Relaxed structures from a DFT study of Ir on Al's site in AlN (P63mc)

They can include metastable forms and reference structures, such as a clean host or a free molecule. Learned potentials proposed many of the starting structures, and made any amorphous part.

A periodic cell (Al149IrN150, charge +2), relaxed in HSE06:
300
Lattice="15.5237 0 0 -7.7618 13.4439 0 0 0 14.9044" pbc="T T T"
Al 0.018 1.804 0
Al 6.19 1.804 0
Al 9.245 1.848 0.035
Al 12.486 1.848 0.035
Al -1.545 4.493 -0.001
Al 7.753 4.493 -0.001
Al 10.866 4.495 0.003
Al 3.104 7.149 0
Al -0.007 7.158 -0.001
Al 6.215 7.158 -0.001
Al 1.538 9.773 0.035
Al 4.67 9.773 0.035
Al -1.564 9.853 0.003
Al 7.772 9.853 0.003
Al -6.196 12.549 -0.001
Al -3.119 12.549 -0.001
Al -0.082 12.58 0.035
Al 6.29 12.58 0.035
N 3.104 12.548 1.796
N -0.002 1.792 1.895
N 3.104 1.793 1.894
N 6.21 1.792 1.895
N 9.308 1.796 1.902
N 12.424 1.796 1.902
N -1.554 4.481 1.895
N 1.551 4.482 1.894
N 4.657 4.482 1.894
N 7.762 4.481 1.895
N 10.866 4.48 1.897
N -3.105 7.17 1.895
N -0.001 7.171 1.895
N 3.104 7.172 1.895
N 6.209 7.171 1.895
N 9.313 7.17 1.895
N -4.658 9.86 1.895
N -1.551 9.86 1.897
N 1.552 9.853 1.902
N 4.656 9.853 1.902
N 7.759 9.86 1.897
N -6.211 12.548 1.895
N -3.105 12.548 1.895
N -0.006 12.551 1.902
N 6.214 12.552 1.902
Al 1.555 0.898 2.486
Al 4.653 0.898 2.486
Al 7.75 0.903 2.505
Al 10.866 0.928 2.48
Al 13.982 0.903 2.505
Al 0.002 3.588 2.486
Al 3.104 3.585 2.483
Al 6.206 3.588 2.486
Al 9.311 3.601 2.497
Al 12.42 3.601 2.497
Al -1.555 6.275 2.486
Al 1.551 6.271 2.486
Al 4.657 6.271 2.486
Al 7.763 6.275 2.486
Al 10.866 6.278 2.485
Al 3.104 8.95 2.505
Al -3.109 8.961 2.485
Al -0.013 8.954 2.497
Al 6.221 8.954 2.497
Al 9.317 8.961 2.485
Al -4.658 11.65 2.486
Al -1.567 11.646 2.497
Al 1.524 11.636 2.48
Al 4.684 11.636 2.48
Al 7.775 11.646 2.497
N 1.551 0.896 4.38
N 4.657 0.896 4.38
N 7.762 0.896 4.391
N 10.866 0.882 4.365
N 13.969 0.896 4.391
N -0.001 3.585 4.38
N 3.104 3.585 4.379
N 6.209 3.585 4.38
N 9.315 3.582 4.387
N 12.417 3.582 4.387
N -1.553 6.274 4.381
N 1.552 6.275 4.38
N 4.656 6.275 4.38
N 7.761 6.274 4.381
N 10.866 6.273 4.38
N -3.105 8.963 4.38
N 0.001 8.966 4.387
N 3.104 8.964 4.391
N 6.206 8.966 4.387
N 9.313 8.963 4.38
N -4.658 11.652 4.381
N -1.549 11.652 4.387
N 1.564 11.659 4.365
N 4.644 11.659 4.365
N 7.757 11.652 4.387
Al 0.004 1.796 4.972
Al 3.104 1.794 4.968
Al 6.204 1.796 4.973
Al 9.313 1.793 4.975
Al 12.418 1.793 4.975
Al -1.551 4.483 4.971
Al 1.553 4.481 4.968
Al 4.655 4.481 4.968
Al 7.758 4.483 4.971
Al 10.866 4.486 4.973
Al -3.106 7.171 4.968
Al 0 7.168 4.971
Al 3.104 7.165 4.973
Al 6.208 7.168 4.971
Al 9.314 7.171 4.968
Al -4.658 9.859 4.968
Al -1.557 9.857 4.973
Al 1.552 9.859 4.975
Al 4.656 9.859 4.975
Al 7.765 9.857 4.973
Al -6.208 12.55 4.971
Al -3.108 12.55 4.971
Al -0.001 12.548 4.975
Al 3.104 12.548 4.989
Al 6.209 12.548 4.975
N -0.001 1.793 6.867
N 3.104 1.793 6.864
N 6.209 1.793 6.867
N 9.319 1.789 6.873
N 12.412 1.789 6.873
N -1.553 4.481 6.866
N 1.552 4.482 6.864
N 4.656 4.482 6.864
N 7.761 4.481 6.866
N 10.866 4.482 6.867
N -3.105 7.17 6.864
N 0 7.171 6.866
N 3.104 7.171 6.867
N 6.208 7.171 6.866
N 9.313 7.17 6.864
N -4.658 9.859 6.864
N -1.554 9.859 6.867
N 1.552 9.866 6.873
N 4.656 9.866 6.873
N 7.762 9.859 6.867
N -6.211 12.549 6.866
N -3.105 12.549 6.866
N 0.005 12.545 6.873
N 3.104 12.548 6.885
N 6.203 12.545 6.873
Al 7.757 0.899 7.449
Al 13.974 0.899 7.449
Al 3.104 3.585 7.45
Al 9.313 3.591 7.449
Al 12.418 3.591 7.449
Al -1.554 6.275 7.45
Al 7.762 6.275 7.45
Al -0.005 8.96 7.449
Al 3.104 8.959 7.449
Al 6.213 8.96 7.449
Al -1.558 11.65 7.449
Al 7.766 11.65 7.449
Al -4.658 11.651 7.45
Al 1.554 0.897 7.451
Al 4.654 0.897 7.451
Al 10.866 0.898 7.468
Al 0.001 3.587 7.451
Al 6.207 3.587 7.451
Al 1.551 6.272 7.451
Al 4.657 6.272 7.451
Al 10.866 6.277 7.45
Al -3.108 8.962 7.45
Al 9.316 8.962 7.45
Al 1.55 11.651 7.468
Al 4.658 11.651 7.468
N 1.552 0.897 9.349
N 4.655 0.897 9.349
N 7.758 0.899 9.349
N 13.974 0.898 9.349
N 0 3.586 9.349
N 3.104 3.585 9.348
N 6.208 3.586 9.349
N 9.313 3.588 9.348
N 12.418 3.588 9.348
N -1.554 6.275 9.347
N 1.551 6.274 9.349
N 4.657 6.274 9.349
N 7.762 6.275 9.347
N 10.866 6.275 9.348
N -3.106 8.963 9.348
N -0.003 8.962 9.348
N 3.104 8.959 9.349
N 6.211 8.962 9.348
N 9.314 8.963 9.348
N -4.658 11.651 9.347
N -1.556 11.651 9.348
N 7.764 11.651 9.348
N 10.866 0.893 9.385
N 1.555 11.654 9.385
N 4.653 11.654 9.385
Al 0.007 1.797 9.931
Al 3.104 1.795 9.932
Al 6.201 1.797 9.931
Al 9.298 1.805 9.923
Al 12.433 1.805 9.923
Al -1.55 4.486 9.929
Al 1.553 4.481 9.932
Al 4.655 4.481 9.932
Al 7.758 4.486 9.929
Al 10.866 4.487 9.929
Al -3.106 7.171 9.931
Al -0.002 7.166 9.929
Al 3.104 7.162 9.931
Al 6.21 7.166 9.929
Al 9.314 7.171 9.931
Al 1.548 9.84 9.923
Al 4.659 9.84 9.923
Al -4.658 9.858 9.931
Al -1.558 9.857 9.929
Al 7.766 9.857 9.929
Al -6.205 12.549 9.929
Al -3.111 12.549 9.929
Al 3.104 12.548 9.937
Al -0.019 12.555 9.923
Al 6.227 12.555 9.923
N 0.002 1.795 11.833
N 3.104 1.794 11.831
N 6.206 1.795 11.833
N 9.3 1.802 11.828
N 12.431 1.802 11.828
N -1.55 4.484 11.83
N 1.553 4.481 11.831
N 4.655 4.481 11.831
N 7.758 4.484 11.83
N 10.866 4.481 11.832
N -3.105 7.17 11.831
N -0.001 7.167 11.83
N 3.104 7.167 11.833
N 6.209 7.167 11.83
N 9.313 7.17 11.831
N 1.55 9.843 11.828
N 4.658 9.843 11.828
N -4.658 9.859 11.831
N -1.553 9.859 11.831
N 7.761 9.859 11.831
N -6.207 12.55 11.83
N -3.109 12.55 11.83
N -0.015 12.555 11.828
N 6.223 12.555 11.828
N 3.104 12.548 11.949
Al 10.866 0.955 12.335
Al 1.501 11.623 12.335
Al 4.707 11.623 12.335
Al 1.557 0.898 12.414
Al 4.651 0.898 12.414
Al 7.748 0.904 12.41
Al 13.984 0.904 12.41
Al 0.003 3.589 12.414
Al 3.104 3.585 12.415
Al 6.205 3.589 12.414
Al 9.308 3.603 12.409
Al 12.424 3.603 12.409
Al -1.555 6.275 12.412
Al 1.55 6.269 12.414
Al 4.658 6.269 12.414
Al 7.763 6.275 12.412
Al 10.866 6.279 12.414
Al -0.013 8.949 12.409
Al 3.104 8.948 12.41
Al 6.221 8.949 12.409
Al -3.109 8.961 12.414
Al 9.317 8.961 12.414
Al -4.658 11.65 12.412
Al -1.571 11.648 12.409
Al 7.779 11.648 12.409
N 1.552 0.894 14.314
N 4.656 0.894 14.314
N 7.762 0.896 14.317
N 13.969 0.896 14.317
N 10.865 0.971 14.29
N -0.003 3.587 14.314
N 3.104 3.585 14.315
N 6.211 3.587 14.314
N 9.315 3.592 14.311
N 12.417 3.592 14.311
N -1.557 6.276 14.312
N 1.549 6.275 14.314
N 4.659 6.275 14.314
N 7.765 6.276 14.312
N 10.866 6.275 14.314
N -3.106 8.963 14.314
N -0.007 8.961 14.311
N 3.104 8.964 14.317
N 6.215 8.961 14.311
N 9.314 8.963 14.314
N -4.658 11.648 14.312
N -1.558 11.647 14.311
N 1.488 11.615 14.29
N 4.72 11.615 14.291
N 7.766 11.647 14.311
Ir 3.104 12.548 14.671
Al 3.104 1.795 14.902
Al 1.553 4.481 14.902
Al 4.654 4.481 14.902
Al -3.108 7.172 14.902
Al 9.316 7.172 14.902
Al -4.658 9.856 14.902

A periodic cell (Al149IrN150, charge +1, net moment 1 μB), relaxed in HSE06:
300
Lattice="15.5237 0 0 -7.7618 13.4439 0 0 0 14.9044" pbc="T T T"
Al -3.099 7.167 0.026
N 0.001 1.785 1.892
N 3.105 1.791 1.896
N 6.209 1.793 1.896
N 9.312 1.793 1.895
N 12.417 1.794 1.898
N -1.545 4.458 1.887
N 1.555 4.48 1.897
N 4.659 4.482 1.896
N 7.762 4.485 1.897
N 10.865 4.476 1.897
N 0.024 7.175 1.886
N 3.112 7.173 1.892
N 6.206 7.175 1.892
N 9.296 7.183 1.884
N -4.677 9.868 1.884
N -1.548 9.863 1.897
N 1.55 9.86 1.898
N 4.652 9.863 1.895
N 7.751 9.865 1.893
N -6.216 12.549 1.892
N -3.108 12.546 1.897
N -0.001 12.549 1.895
N 3.101 12.55 1.896
N 6.204 12.55 1.895
N -3.091 7.162 2.034
Al -1.479 6.232 2.442
Al 10.812 6.259 2.447
Al -3.119 9.018 2.447
Al 1.554 0.894 2.479
Al 4.657 0.897 2.481
Al 7.76 0.897 2.48
Al 10.864 0.896 2.481
Al 13.97 0.895 2.48
Al 0.014 3.567 2.48
Al 3.11 3.582 2.482
Al 6.208 3.585 2.481
Al 9.306 3.579 2.479
Al 12.42 3.58 2.48
Al 1.575 6.271 2.48
Al 4.66 6.274 2.479
Al 7.747 6.277 2.479
Al 0.005 8.964 2.48
Al 3.105 8.964 2.48
Al 6.201 8.966 2.479
Al 9.296 8.973 2.478
Al -4.667 11.662 2.479
Al -1.551 11.662 2.479
Al 1.551 11.654 2.481
Al 4.653 11.654 2.481
Al 7.754 11.657 2.479
N 1.557 0.893 4.378
N 4.659 0.895 4.38
N 7.76 0.897 4.379
N 10.863 0.9 4.38
N 13.969 0.9 4.381
N 0.025 3.555 4.378
N 3.113 3.58 4.38
N 6.211 3.584 4.38
N 9.308 3.586 4.378
N 12.422 3.596 4.383
N -1.366 6.167 4.353
N 1.591 6.267 4.378
N 4.662 6.271 4.378
N 7.743 6.277 4.379
N 10.738 6.263 4.357
N -0.007 8.955 4.383
N 3.101 8.963 4.381
N 6.199 8.966 4.38
N 9.289 8.977 4.378
N -3.159 9.078 4.357
N -4.669 11.666 4.379
N -1.556 11.656 4.378
N 1.547 11.653 4.38
N 4.651 11.655 4.38
N 7.754 11.659 4.38
Ir -3.039 7.132 4.732
Al 0.009 1.773 4.971
Al 3.108 1.79 4.967
Al 6.208 1.793 4.967
Al 9.309 1.789 4.968
Al 12.416 1.786 4.968
Al -1.515 4.402 4.998
Al 10.854 4.447 4.986
Al 1.567 4.473 4.969
Al 4.661 4.48 4.967
Al 7.755 4.484 4.969
Al 0.088 7.178 4.998
Al 3.127 7.172 4.971
Al 6.197 7.175 4.97
Al 9.245 7.208 4.993
Al -4.724 9.899 4.993
Al -1.529 9.886 4.986
Al 1.556 9.865 4.968
Al 4.65 9.865 4.967
Al 7.736 9.874 4.969
Al 3.101 12.55 4.967
Al -6.22 12.556 4.97
Al -3.111 12.552 4.969
Al 0 12.554 4.968
Al 6.201 12.551 4.967
N -3.084 7.158 6.788
N 0.002 1.787 6.868
N 3.105 1.79 6.865
N 6.21 1.792 6.864
N 9.313 1.795 6.865
N 12.417 1.795 6.865
N -1.543 4.466 6.875
N 1.556 4.479 6.867
N 4.659 4.482 6.865
N 7.763 4.485 6.866
N 10.868 4.479 6.866
N 0.018 7.17 6.875
N 3.11 7.171 6.868
N 6.209 7.173 6.867
N 9.306 7.18 6.873
N -4.67 9.861 6.873
N -1.55 9.858 6.866
N 1.55 9.859 6.865
N 4.653 9.862 6.865
N 7.756 9.862 6.866
N -6.212 12.547 6.867
N -3.107 12.545 6.866
N -0.003 12.548 6.865
N 3.101 12.55 6.864
N 6.205 12.55 6.865
Al -1.525 6.258 7.44
Al 10.855 6.271 7.429
Al -3.108 8.973 7.429
Al 1.555 0.894 7.456
Al 4.658 0.897 7.452
Al 7.76 0.897 7.453
Al 10.864 0.896 7.453
Al 13.97 0.895 7.454
Al 0.014 3.574 7.465
Al 3.111 3.582 7.453
Al 6.21 3.584 7.452
Al 9.309 3.583 7.458
Al 12.42 3.58 7.464
Al 1.569 6.267 7.465
Al 4.66 6.273 7.456
Al 7.754 6.273 7.461
Al 0.005 8.965 7.464
Al 3.105 8.964 7.454
Al 6.203 8.966 7.455
Al 9.301 8.97 7.468
Al -4.661 11.659 7.461
Al -1.554 11.657 7.458
Al 1.551 11.653 7.453
Al 4.653 11.654 7.452
Al 7.756 11.655 7.455
N 4.658 0.895 9.349
N 7.762 0.896 9.35
N 10.866 0.898 9.349
N 3.107 3.584 9.349
N 6.211 3.585 9.349
N -1.557 6.277 9.335
N 10.878 6.281 9.328
N -3.106 8.949 9.328
N 1.551 11.651 9.349
N 4.655 11.653 9.349
N 1.553 0.895 9.352
N 13.97 0.898 9.35
N 0.002 3.585 9.357
N 9.317 3.589 9.352
N 12.419 3.587 9.356
N 1.554 6.272 9.357
N 4.659 6.273 9.352
N 7.765 6.275 9.355
N -0.001 8.961 9.356
N 3.103 8.963 9.35
N 6.207 8.964 9.35
N 9.312 8.964 9.359
N -4.656 11.649 9.355
N -1.554 11.647 9.352
N 7.76 11.653 9.35
Al 0 1.789 9.939
Al 3.106 1.791 9.937
Al 6.21 1.792 9.936
Al 9.314 1.793 9.937
Al 12.418 1.791 9.939
Al -1.551 4.482 9.939
Al 1.558 4.478 9.941
Al 4.659 4.48 9.937
Al 7.761 4.481 9.938
Al 10.868 4.486 9.936
Al -3.102 7.169 9.946
Al 0.001 7.168 9.939
Al 3.108 7.171 9.939
Al 6.209 7.172 9.938
Al 9.318 7.17 9.936
Al -4.655 9.856 9.936
Al -1.556 9.855 9.936
Al 1.553 9.861 9.939
Al 4.655 9.861 9.936
Al 7.756 9.862 9.939
Al -6.211 12.547 9.938
Al -3.105 12.549 9.938
Al 0 12.547 9.937
Al 3.103 12.549 9.936
Al 6.207 12.549 9.936
N -0.001 1.791 11.835
N 3.106 1.792 11.833
N 6.209 1.793 11.833
N 9.314 1.794 11.834
N 12.418 1.794 11.834
N -1.551 4.486 11.839
N 1.555 4.48 11.835
N 4.658 4.481 11.833
N 7.762 4.481 11.834
N 10.867 4.49 11.837
N -3.103 7.169 11.844
N -0.004 7.167 11.839
N 3.106 7.171 11.834
N 6.21 7.172 11.834
N 9.321 7.167 11.837
N -4.651 9.854 11.837
N -1.559 9.854 11.837
N 1.551 9.859 11.834
N 4.655 9.86 11.833
N 7.76 9.86 11.834
N -6.21 12.546 11.834
N -3.105 12.548 11.834
N -0.001 12.547 11.834
N 3.103 12.549 11.833
N 6.207 12.549 11.833
Al 1.554 0.896 12.418
Al 4.658 0.897 12.419
Al 7.761 0.897 12.418
Al 10.865 0.896 12.42
Al 13.97 0.896 12.419
Al 0.004 3.583 12.417
Al 3.108 3.583 12.42
Al 6.209 3.584 12.419
Al 9.313 3.585 12.418
Al 12.418 3.584 12.417
Al -1.552 6.274 12.434
Al 1.557 6.272 12.417
Al 4.658 6.273 12.418
Al 7.76 6.273 12.416
Al 10.869 6.276 12.435
Al -3.105 8.959 12.435
Al 0.001 8.964 12.417
Al 3.105 8.964 12.419
Al 6.207 8.964 12.418
Al 9.311 8.964 12.413
Al -4.657 11.653 12.416
Al -1.554 11.652 12.418
Al 1.552 11.652 12.42
Al 4.655 11.653 12.419
Al 7.759 11.653 12.418
N 1.554 0.896 14.315
N 4.658 0.896 14.317
N 7.761 0.897 14.316
N 10.865 0.897 14.318
N 13.97 0.897 14.317
N 0.004 3.583 14.314
N 3.107 3.584 14.318
N 6.21 3.585 14.317
N 9.314 3.587 14.317
N 12.418 3.584 14.316
N -1.555 6.275 14.348
N 1.557 6.271 14.314
N 4.658 6.273 14.315
N 7.76 6.274 14.313
N 0 8.964 14.316
N 3.103 8.963 14.317
N 6.206 8.964 14.316
N 9.308 8.966 14.311
N -4.658 11.653 14.313
N -1.554 11.651 14.317
N 1.551 11.652 14.318
N 4.654 11.653 14.317
N 7.759 11.654 14.316
N 10.875 6.28 14.35
N -3.106 8.952 14.35
Al 0.002 1.788 14.899
Al 3.106 1.792 14.901
Al 6.209 1.793 14.902
Al 9.312 1.791 14.9
Al 12.418 1.789 14.902
Al -1.548 4.465 14.894
Al 1.557 4.479 14.9
Al 4.658 4.481 14.901
Al 7.759 4.482 14.9
Al 10.865 4.471 14.9
Al 0.017 7.175 14.894
Al 3.11 7.171 14.899
Al 6.206 7.172 14.898
Al 9.3 7.179 14.893
Al -4.672 9.867 14.893
Al -1.544 9.865 14.9
Al 1.555 9.862 14.902
Al 4.654 9.861 14.901
Al 7.754 9.864 14.898
Al -6.213 12.549 14.898
Al -3.107 12.549 14.9
Al 0 12.55 14.9
Al 3.103 12.549 14.902
Al 6.206 12.549 14.901

A periodic cell (Al149IrN150, net moment 2 μB), relaxed in HSE06:
300
Lattice="15.5237 0 0 -7.7618 13.4439 0 0 0 14.9044" pbc="T T T"
Al 0.008 1.798 0
Al 3.104 1.796 0
Al 6.201 1.798 0
Al 9.281 1.832 0.013
Al 12.451 1.832 0.013
Al -1.544 4.493 0.003
Al 1.554 4.48 0
Al 4.654 4.48 0
Al 7.752 4.493 0.003
Al -3.105 7.17 -0.001
Al -0.006 7.156 0.003
Al 3.104 7.161 0
Al 6.214 7.156 0.003
Al 9.314 7.17 -0.001
Al 1.534 9.811 0.013
Al 4.675 9.811 0.013
Al -4.658 9.859 -0.001
Al -6.195 12.55 0.003
Al -3.12 12.55 0.003
Al -0.051 12.556 0.013
Al 6.26 12.556 0.013
N 0.002 1.794 1.899
N 3.104 1.794 1.899
N 6.206 1.794 1.899
N 9.303 1.802 1.904
N 12.429 1.802 1.904
N -1.549 4.484 1.902
N 1.553 4.481 1.899
N 4.655 4.481 1.899
N 7.758 4.484 1.902
N 10.866 4.482 1.899
N -3.105 7.17 1.898
N -0.001 7.166 1.902
N 3.104 7.167 1.899
N 6.209 7.166 1.902
N 9.313 7.17 1.898
N 1.549 9.846 1.904
N 4.659 9.846 1.904
N -4.658 9.86 1.898
N -1.553 9.859 1.899
N 7.762 9.859 1.899
N -6.206 12.55 1.902
N -3.109 12.55 1.902
N 3.104 12.548 1.866
N -0.014 12.553 1.904
N 6.222 12.553 1.904
Al 1.553 0.898 2.486
Al 4.655 0.898 2.486
Al 7.757 0.899 2.49
Al 10.866 0.908 2.456
Al 13.975 0.899 2.49
Al 0.001 3.586 2.486
Al 3.104 3.585 2.485
Al 6.207 3.586 2.486
Al 9.312 3.592 2.488
Al 12.42 3.592 2.488
Al -1.554 6.274 2.488
Al 1.552 6.272 2.486
Al 4.656 6.272 2.486
Al 7.762 6.274 2.488
Al 10.866 6.275 2.483
Al -3.106 8.962 2.483
Al -0.005 8.958 2.488
Al 3.104 8.958 2.49
Al 6.214 8.958 2.488
Al 9.314 8.962 2.483
Al -1.56 11.65 2.488
Al 1.542 11.646 2.456
Al 4.666 11.646 2.456
Al 7.768 11.65 2.488
Al -4.658 11.651 2.488
N 1.552 0.897 4.383
N 4.656 0.897 4.383
N 7.761 0.897 4.387
N 10.866 0.891 4.364
N 13.971 0.897 4.387
N 0 3.585 4.383
N 3.104 3.585 4.383
N 6.208 3.585 4.383
N 9.314 3.586 4.386
N 12.418 3.586 4.386
N -1.554 6.274 4.385
N 1.552 6.274 4.383
N 4.656 6.274 4.383
N 7.762 6.274 4.385
N 10.866 6.275 4.381
N -3.106 8.963 4.381
N -0.001 8.963 4.386
N 3.104 8.962 4.387
N 6.209 8.963 4.386
N 9.314 8.963 4.381
N -4.658 11.651 4.385
N -1.553 11.651 4.386
N 1.557 11.655 4.364
N 4.651 11.655 4.364
N 7.761 11.651 4.386
Al 0 1.793 4.969
Al 3.104 1.793 4.969
Al 6.208 1.793 4.969
Al 9.317 1.79 4.964
Al 12.415 1.79 4.964
Al -1.552 4.482 4.969
Al 1.552 4.481 4.969
Al 4.656 4.481 4.969
Al 7.761 4.482 4.969
Al 10.866 4.484 4.969
Al -3.106 7.171 4.968
Al 0 7.17 4.969
Al 3.104 7.169 4.969
Al 6.209 7.17 4.969
Al 9.314 7.171 4.968
Al -4.658 9.858 4.968
Al -1.555 9.858 4.969
Al 1.552 9.863 4.964
Al 4.656 9.863 4.964
Al 7.763 9.858 4.969
Al -6.21 12.548 4.969
Al -3.106 12.548 4.969
Al 0.003 12.546 4.964
Al 3.104 12.548 4.965
Al 6.205 12.546 4.964
N 0 1.793 6.865
N 3.104 1.793 6.866
N 6.209 1.793 6.865
N 9.319 1.79 6.867
N 12.413 1.79 6.867
N -1.553 4.481 6.865
N 1.552 4.481 6.866
N 4.656 4.481 6.866
N 7.761 4.481 6.865
N 10.866 4.483 6.865
N -3.106 7.171 6.866
N 0 7.17 6.865
N 3.104 7.17 6.865
N 6.208 7.17 6.865
N 9.314 7.171 6.866
N -4.658 9.858 6.866
N -1.554 9.858 6.865
N 1.552 9.865 6.867
N 4.657 9.865 6.867
N 7.763 9.858 6.865
N -6.21 12.548 6.865
N -3.105 12.548 6.865
N 0.005 12.545 6.867
N 3.104 12.548 6.867
N 6.204 12.545 6.867
Al 7.761 0.897 7.446
Al 13.971 0.897 7.446
Al 9.314 3.586 7.448
Al 12.418 3.586 7.448
Al -0.002 8.963 7.448
Al 3.104 8.963 7.446
Al 6.21 8.963 7.448
Al -1.553 11.65 7.448
Al 7.762 11.65 7.448
Al 1.552 0.897 7.451
Al 4.656 0.897 7.451
Al 10.866 0.892 7.463
Al 0 3.585 7.451
Al 3.104 3.585 7.452
Al 6.208 3.585 7.451
Al -1.553 6.274 7.45
Al 1.552 6.274 7.451
Al 4.656 6.274 7.451
Al 7.762 6.274 7.45
Al 10.866 6.275 7.453
Al -3.106 8.963 7.453
Al 9.314 8.963 7.453
Al -4.658 11.651 7.45
Al 1.556 11.654 7.463
Al 4.652 11.654 7.463
N 1.552 0.897 9.348
N 4.656 0.897 9.348
N 7.758 0.898 9.342
N 13.974 0.898 9.342
N 0 3.586 9.348
N 3.104 3.585 9.349
N 6.208 3.586 9.348
N 9.314 3.587 9.345
N 12.418 3.587 9.345
N -1.554 6.275 9.347
N 1.552 6.273 9.348
N 4.657 6.273 9.348
N 7.762 6.275 9.347
N -0.002 8.962 9.345
N 3.104 8.96 9.342
N 6.211 8.962 9.345
N -4.658 11.651 9.347
N -1.554 11.65 9.345
N 7.763 11.65 9.345
N 10.866 0.887 9.374
N 10.866 6.274 9.35
N -3.105 8.963 9.35
N 9.314 8.963 9.35
N 1.56 11.657 9.374
N 4.648 11.657 9.374
Al 0.002 1.794 9.934
Al 3.104 1.793 9.935
Al 6.207 1.794 9.934
Al 9.305 1.798 9.931
Al 12.427 1.798 9.931
Al -1.552 4.483 9.933
Al 1.552 4.481 9.935
Al 4.656 4.481 9.935
Al 7.76 4.483 9.933
Al 10.866 4.482 9.936
Al -3.105 7.17 9.936
Al -0.001 7.169 9.933
Al 3.104 7.168 9.934
Al 6.21 7.169 9.933
Al 9.314 7.17 9.936
Al 1.551 9.849 9.931
Al 4.657 9.849 9.931
Al -4.658 9.859 9.936
Al -1.553 9.859 9.936
Al 7.761 9.859 9.936
Al -6.209 12.548 9.933
Al -3.107 12.548 9.933
Al -0.009 12.553 9.931
Al 6.218 12.553 9.931
Al 3.104 12.548 9.981
N 0.003 1.795 11.832
N 3.104 1.794 11.832
N 6.205 1.795 11.832
N 9.299 1.804 11.82
N 12.433 1.804 11.82
N -1.549 4.484 11.829
N 1.553 4.481 11.832
N 4.655 4.481 11.832
N 7.757 4.484 11.829
N 10.866 4.481 11.835
N -3.105 7.17 11.834
N -0.001 7.165 11.829
N 3.104 7.166 11.832
N 6.209 7.165 11.829
N 9.313 7.17 11.834
N 1.55 9.841 11.82
N 4.658 9.841 11.82
N -4.658 9.859 11.834
N -1.552 9.86 11.835
N 7.761 9.86 11.835
N -6.205 12.55 11.829
N -3.11 12.55 11.829
N -0.017 12.555 11.82
N 6.226 12.555 11.82
N 3.104 12.548 11.969
Al 1.554 0.897 12.419
Al 4.654 0.897 12.419
Al 7.756 0.899 12.419
Al 13.976 0.899 12.419
Al 10.866 0.961 12.416
Al 0.001 3.587 12.419
Al 3.104 3.585 12.419
Al 6.207 3.587 12.419
Al 9.307 3.594 12.423
Al 12.425 3.594 12.423
Al -1.553 6.274 12.419
Al 1.551 6.272 12.419
Al 4.657 6.272 12.419
Al 7.761 6.274 12.419
Al 10.866 6.275 12.421
Al -3.106 8.962 12.421
Al -0.005 8.952 12.423
Al 3.104 8.957 12.419
Al 6.213 8.952 12.423
Al 9.314 8.962 12.421
Al 1.496 11.619 12.416
Al 4.713 11.619 12.416
Al -4.658 11.652 12.419
Al -1.564 11.653 12.423
Al 7.773 11.653 12.423
N 1.556 0.898 14.318
N 4.652 0.898 14.318
N 7.752 0.902 14.317
N 13.98 0.902 14.317
N 10.866 1.126 14.284
N 0.003 3.588 14.318
N 3.104 3.585 14.317
N 6.205 3.588 14.318
N 9.295 3.617 14.318
N 12.437 3.617 14.318
N -1.554 6.275 14.316
N 1.551 6.269 14.318
N 4.657 6.269 14.318
N 7.762 6.275 14.316
N 10.866 6.278 14.318
N -0.019 8.931 14.318
N 6.227 8.931 14.318
N -3.108 8.961 14.318
N 3.104 8.952 14.317
N 9.317 8.961 14.318
N 1.353 11.537 14.284
N 4.856 11.537 14.283
N -4.658 11.651 14.316
N -1.59 11.652 14.318
N 7.798 11.652 14.318
Ir 3.104 12.548 14.707
Al 10.866 4.484 14.902
Al -1.555 9.858 14.902
Al 7.764 9.858 14.902
